Relaxed structures: P63/mmc MoSe2(0001) on P63/mmc K3Sb(0001)

13 cells of MoSe2(0001) on 4 of K3Sb(0001), with [2-750] along [11-20]; the film is strained by +1.1% and +1.1% in the plane and −0.3% along its normal. The learned potential PET-MAD placed the film on the substrate, for up to three pairs of terminations. DFT then relaxed up to 6 Å on each side of the interface, with the rest of the substrate held and the rest of the film rigid, and the same atoms of each slab alone.

The interface (60 K, 52 Mo, 20 Sb and 104 Se atoms), relaxed in r2SCAN+rVV10:
236
Lattice="12.0602 0 0 -6.0301 10.4444 0 0 0 64" pbc="T T F"
K 0.003 3.482 6.66
K 6.033 3.482 6.66
K -3.012 8.704 6.66
K 3.018 8.704 6.66
Sb 3.023 1.746 8.393
Sb 9.053 1.746 8.393
K -3.011 5.22 8.447
K 3.019 5.22 8.447
Sb 0.008 6.968 8.393
Sb 6.038 6.968 8.393
K -6.026 10.442 8.447
K 0.004 10.442 8.447
K -0.009 3.477 10.229
K 6.021 3.477 10.229
K -3.024 8.699 10.229
K 3.006 8.699 10.229
K 3.015 1.741 12.004
K 9.045 1.741 12.004
K 0 6.963 12.004
K 6.03 6.963 12.004
K 0 0 13.789
K 6.03 0 13.789
Sb 0 3.482 13.789
Sb 6.03 3.482 13.789
K -3.015 5.222 13.789
K 3.015 5.222 13.789
Sb -3.015 8.704 13.789
Sb 3.015 8.704 13.789
K 3.015 1.741 15.575
K 9.045 1.741 15.575
K 0 6.963 15.575
K 6.03 6.963 15.575
K 0 3.482 17.35
K 6.03 3.482 17.35
K -3.015 8.704 17.35
K 3.015 8.704 17.35
K 0 0 19.135
K 6.03 0 19.135
Sb 3.015 1.741 19.135
Sb 9.045 1.741 19.135
K -3.015 5.222 19.135
K 3.015 5.222 19.135
Sb 0 6.963 19.135
Sb 6.03 6.963 19.135
K 0 3.482 20.921
K 6.03 3.482 20.921
K -3.015 8.704 20.921
K 3.015 8.704 20.921
K 3.015 1.741 22.696
K 9.045 1.741 22.696
K 0 6.963 22.696
K 6.03 6.963 22.696
K 0 0 24.482
K 6.03 0 24.482
Sb 0 3.482 24.482
Sb 6.03 3.482 24.482
K -3.015 5.222 24.482
K 3.015 5.222 24.482
Sb -3.015 8.704 24.482
Sb 3.015 8.704 24.482
K 3.015 1.741 26.267
K 9.045 1.741 26.267
K 0 6.963 26.267
K 6.03 6.963 26.267
K 6.279 3.364 28.125
K -2.998 8.698 28.117
K -0.227 3.383 28.153
K 3.019 9 28.182
K 3.071 5.229 28.761
Sb 3.046 1.786 29.831
Sb 9.04 1.832 29.81
Sb 0.06 7.011 29.788
Sb 6.061 6.979 29.816
K 6.249 0.032 30.83
K 11.939 0.126 30.774
K -2.987 5.183 30.844
K 5.512 3.748 31.621
K 0.77 4.078 31.629
K -2.943 8.867 31.609
K 3.117 7.674 31.687
Se 2.918 0.33 34.419
Se 6.165 1.133 34.408
Se 9.416 1.93 34.403
Se 3.821 3.538 34.434
Se 7.115 4.344 34.429
Se -1.714 5.136 34.406
Se 1.538 5.952 34.42
Se 4.784 6.735 34.426
Se -4.046 7.544 34.425
Se -0.791 8.361 34.403
Se 2.447 9.189 34.437
Se 5.698 9.96 34.416
Se 0.592 2.695 34.455
Mo 8.027 0.62 36.063
Mo 11.241 1.383 36.075
Mo 2.457 2.184 36.075
Mo 5.697 3.005 36.056
Mo 8.964 3.787 36.063
Mo 0.14 4.607 36.058
Mo 3.384 5.415 36.079
Mo 6.629 6.215 36.067
Mo -2.177 7.019 36.053
Mo 1.053 7.826 36.055
Mo 4.312 8.615 36.06
Mo -4.5 9.429 36.062
Mo -1.259 10.231 36.059
Se 2.922 0.313 37.713
Se 6.162 1.133 37.699
Se 9.408 1.932 37.727
Se 0.593 2.729 37.709
Se 3.848 3.534 37.713
Se 7.1 4.335 37.701
Se -1.713 5.144 37.697
Se 1.521 5.954 37.705
Se 4.779 6.751 37.716
Se -4.03 7.551 37.703
Se -0.793 8.358 37.701
Se 2.451 9.167 37.696
Se 5.7 9.952 37.706
Se 8.022 0.594 40.938
Se -0.791 1.397 40.938
Se 2.456 2.201 40.938
Se 5.703 3.004 40.938
Se 8.95 3.808 40.938
Se 0.137 4.611 40.938
Se 3.384 5.414 40.938
Se 6.631 6.218 40.938
Se -2.182 7.021 40.938
Se 1.064 7.825 40.938
Se 4.311 8.628 40.938
Se -4.502 9.431 40.938
Se -1.255 10.235 40.938
Mo 2.92 0.326 42.586
Mo 6.167 1.129 42.586
Mo 9.414 1.933 42.586
Mo 0.6 2.736 42.586
Mo 3.847 3.54 42.586
Mo 7.094 4.343 42.586
Mo -1.719 5.146 42.586
Mo 1.528 5.95 42.586
Mo 4.775 6.753 42.586
Mo -4.038 7.557 42.586
Mo -0.791 8.36 42.586
Mo 2.456 9.164 42.586
Mo 5.703 9.967 42.586
Se 8.022 0.594 44.234
Se -0.791 1.397 44.234
Se 2.456 2.201 44.234
Se 5.703 3.004 44.234
Se 8.95 3.808 44.234
Se 0.137 4.611 44.234
Se 3.384 5.414 44.234
Se 6.631 6.218 44.234
Se -2.182 7.021 44.234
Se 1.065 7.825 44.234
Se 4.312 8.628 44.234
Se -4.502 9.431 44.234
Se -1.255 10.235 44.234
Se 2.93 0.325 47.477
Se 6.177 1.128 47.477
Se 9.424 1.932 47.477
Se 0.611 2.735 47.477
Se 3.857 3.538 47.477
Se 7.104 4.342 47.477
Se -1.709 5.145 47.477
Se 1.538 5.949 47.477
Se 4.785 6.752 47.477
Se -4.028 7.556 47.477
Se -0.781 8.359 47.477
Se 2.466 9.162 47.477
Se 5.713 9.966 47.477
Mo 8.033 0.593 49.125
Mo -0.78 1.396 49.125
Mo 2.467 2.2 49.125
Mo 5.714 3.003 49.125
Mo 8.96 3.807 49.125
Mo 0.147 4.61 49.125
Mo 3.394 5.413 49.125
Mo 6.641 6.217 49.125
Mo -2.172 7.02 49.125
Mo 1.075 7.824 49.125
Mo 4.322 8.627 49.125
Mo -4.491 9.431 49.125
Mo -1.244 10.234 49.125
Se 2.931 0.324 50.774
Se 6.178 1.128 50.774
Se 9.424 1.931 50.774
Se 0.611 2.734 50.774
Se 3.858 3.538 50.774
Se 7.105 4.341 50.774
Se -1.708 5.145 50.774
Se 1.539 5.948 50.774
Se 4.786 6.752 50.774
Se -4.027 7.555 50.774
Se -0.78 8.358 50.774
Se 2.467 9.162 50.774
Se 5.714 9.965 50.774
Se 8.033 0.592 54.048
Se -0.78 1.395 54.048
Se 2.467 2.199 54.048
Se 5.714 3.002 54.048
Se 8.961 3.805 54.048
Se 0.148 4.609 54.048
Se 3.395 5.412 54.048
Se 6.642 6.216 54.048
Se -2.171 7.019 54.048
Se 1.075 7.822 54.048
Se 4.322 8.626 54.048
Se -4.491 9.429 54.048
Se -1.244 10.233 54.048
Mo 2.931 0.325 55.686
Mo 6.178 1.128 55.686
Mo 9.425 1.931 55.686
Mo 0.612 2.735 55.686
Mo 3.859 3.538 55.686
Mo 7.106 4.342 55.686
Mo -1.707 5.145 55.686
Mo 1.54 5.949 55.686
Mo 4.787 6.752 55.686
Mo -4.026 7.555 55.686
Mo -0.779 8.359 55.686
Mo 2.468 9.162 55.686
Mo 5.714 9.966 55.686
Se 8.036 0.593 57.329
Se -0.777 1.396 57.329
Se 2.47 2.2 57.329
Se 5.716 3.003 57.329
Se 8.963 3.807 57.329
Se 0.15 4.61 57.329
Se 3.397 5.414 57.329
Se 6.644 6.217 57.329
Se -2.169 7.02 57.329
Se 1.078 7.824 57.329
Se 4.325 8.627 57.329
Se -4.488 9.431 57.329
Se -1.241 10.234 57.329

The strained slab of P63/mmc MoSe2(0001) alone (52 Mo and 104 Se atoms), relaxed in r2SCAN+rVV10:
156
Lattice="12.0602 0 0 -6.0301 10.4444 0 0 0 36" pbc="T T F"
Se 2.94 0.343 6.539
Se 6.186 1.147 6.54
Se 9.434 1.95 6.54
Se 0.62 2.754 6.539
Se 3.867 3.557 6.539
Se 7.114 4.361 6.539
Se -1.699 5.164 6.539
Se 1.548 5.967 6.54
Se 4.795 6.771 6.539
Se -4.018 7.574 6.539
Se -0.771 8.377 6.54
Se 2.476 9.181 6.539
Se 5.723 9.984 6.539
Mo 8.042 0.611 8.184
Mo -0.771 1.415 8.184
Mo 2.476 2.218 8.184
Mo 5.723 3.021 8.184
Mo 8.97 3.825 8.184
Mo 0.157 4.628 8.184
Mo 3.404 5.432 8.184
Mo 6.65 6.235 8.184
Mo -2.163 7.038 8.184
Mo 1.084 7.842 8.184
Mo 4.331 8.645 8.184
Mo -4.482 9.449 8.184
Mo -1.235 10.252 8.184
Se 2.94 0.343 9.83
Se 6.187 1.147 9.83
Se 9.434 1.95 9.83
Se 0.62 2.753 9.83
Se 3.867 3.557 9.83
Se 7.114 4.36 9.83
Se -1.699 5.164 9.83
Se 1.548 5.967 9.83
Se 4.795 6.771 9.83
Se -4.018 7.574 9.83
Se -0.771 8.377 9.83
Se 2.476 9.181 9.83
Se 5.723 9.984 9.83
Se 8.049 0.603 13.092
Se -0.764 1.406 13.092
Se 2.483 2.209 13.092
Se 5.73 3.013 13.092
Se 8.977 3.816 13.092
Se 0.164 4.62 13.092
Se 3.411 5.423 13.092
Se 6.658 6.227 13.092
Se -2.155 7.03 13.092
Se 1.091 7.833 13.092
Se 4.338 8.637 13.092
Se -4.475 9.44 13.092
Se -1.228 10.244 13.092
Mo 2.947 0.335 14.741
Mo 6.194 1.138 14.741
Mo 9.441 1.942 14.741
Mo 0.627 2.745 14.741
Mo 3.874 3.548 14.741
Mo 7.121 4.352 14.741
Mo -1.692 5.155 14.741
Mo 1.555 5.959 14.741
Mo 4.802 6.762 14.741
Mo -4.011 7.566 14.741
Mo -0.764 8.369 14.741
Mo 2.483 9.172 14.741
Mo 5.73 9.976 14.741
Se 8.05 0.603 16.389
Se -0.764 1.406 16.389
Se 2.483 2.209 16.389
Se 5.73 3.013 16.389
Se 8.977 3.816 16.389
Se 0.164 4.62 16.389
Se 3.411 5.423 16.389
Se 6.658 6.227 16.389
Se -2.155 7.03 16.389
Se 1.092 7.833 16.389
Se 4.339 8.637 16.389
Se -4.474 9.44 16.389
Se -1.228 10.244 16.389
Se 2.957 0.334 19.632
Se 6.204 1.137 19.632
Se 9.451 1.94 19.632
Se 0.638 2.744 19.632
Se 3.884 3.547 19.632
Se 7.131 4.351 19.632
Se -1.682 5.154 19.632
Se 1.565 5.958 19.632
Se 4.812 6.761 19.632
Se -4.001 7.564 19.632
Se -0.754 8.368 19.632
Se 2.493 9.171 19.632
Se 5.74 9.975 19.632
Mo 8.06 0.602 21.28
Mo -0.753 1.405 21.28
Mo 2.494 2.208 21.28
Mo 5.741 3.012 21.28
Mo 8.987 3.815 21.28
Mo 0.174 4.619 21.28
Mo 3.421 5.422 21.28
Mo 6.668 6.226 21.28
Mo -2.145 7.029 21.28
Mo 1.102 7.832 21.28
Mo 4.349 8.636 21.28
Mo -4.464 9.439 21.28
Mo -1.217 10.243 21.28
Se 2.958 0.333 22.929
Se 6.205 1.136 22.929
Se 9.451 1.94 22.929
Se 0.638 2.743 22.929
Se 3.885 3.547 22.929
Se 7.132 4.35 22.929
Se -1.681 5.153 22.929
Se 1.566 5.957 22.929
Se 4.813 6.76 22.929
Se -4 7.564 22.929
Se -0.753 8.367 22.929
Se 2.494 9.171 22.929
Se 5.741 9.974 22.929
Se 8.06 0.601 26.203
Se -0.753 1.404 26.203
Se 2.494 2.207 26.203
Se 5.741 3.011 26.203
Se 8.988 3.814 26.203
Se 0.175 4.618 26.203
Se 3.422 5.421 26.203
Se 6.669 6.224 26.203
Se -2.144 7.028 26.203
Se 1.102 7.831 26.203
Se 4.349 8.635 26.203
Se -4.464 9.438 26.203
Se -1.217 10.242 26.203
Mo 2.958 0.333 27.841
Mo 6.205 1.137 27.841
Mo 9.452 1.94 27.841
Mo 0.639 2.744 27.841
Mo 3.886 3.547 27.841
Mo 7.133 4.35 27.841
Mo -1.68 5.154 27.841
Mo 1.567 5.957 27.841
Mo 4.814 6.761 27.841
Mo -3.999 7.564 27.841
Mo -0.752 8.367 27.841
Mo 2.495 9.171 27.841
Mo 5.742 9.974 27.841
Se 8.063 0.602 29.484
Se -0.75 1.405 29.484
Se 2.496 2.209 29.484
Se 5.743 3.012 29.484
Se 8.99 3.815 29.484
Se 0.177 4.619 29.484
Se 3.424 5.422 29.484
Se 6.671 6.226 29.484
Se -2.142 7.029 29.484
Se 1.105 7.832 29.484
Se 4.352 8.636 29.484
Se -4.461 9.439 29.484
Se -1.214 10.243 29.484
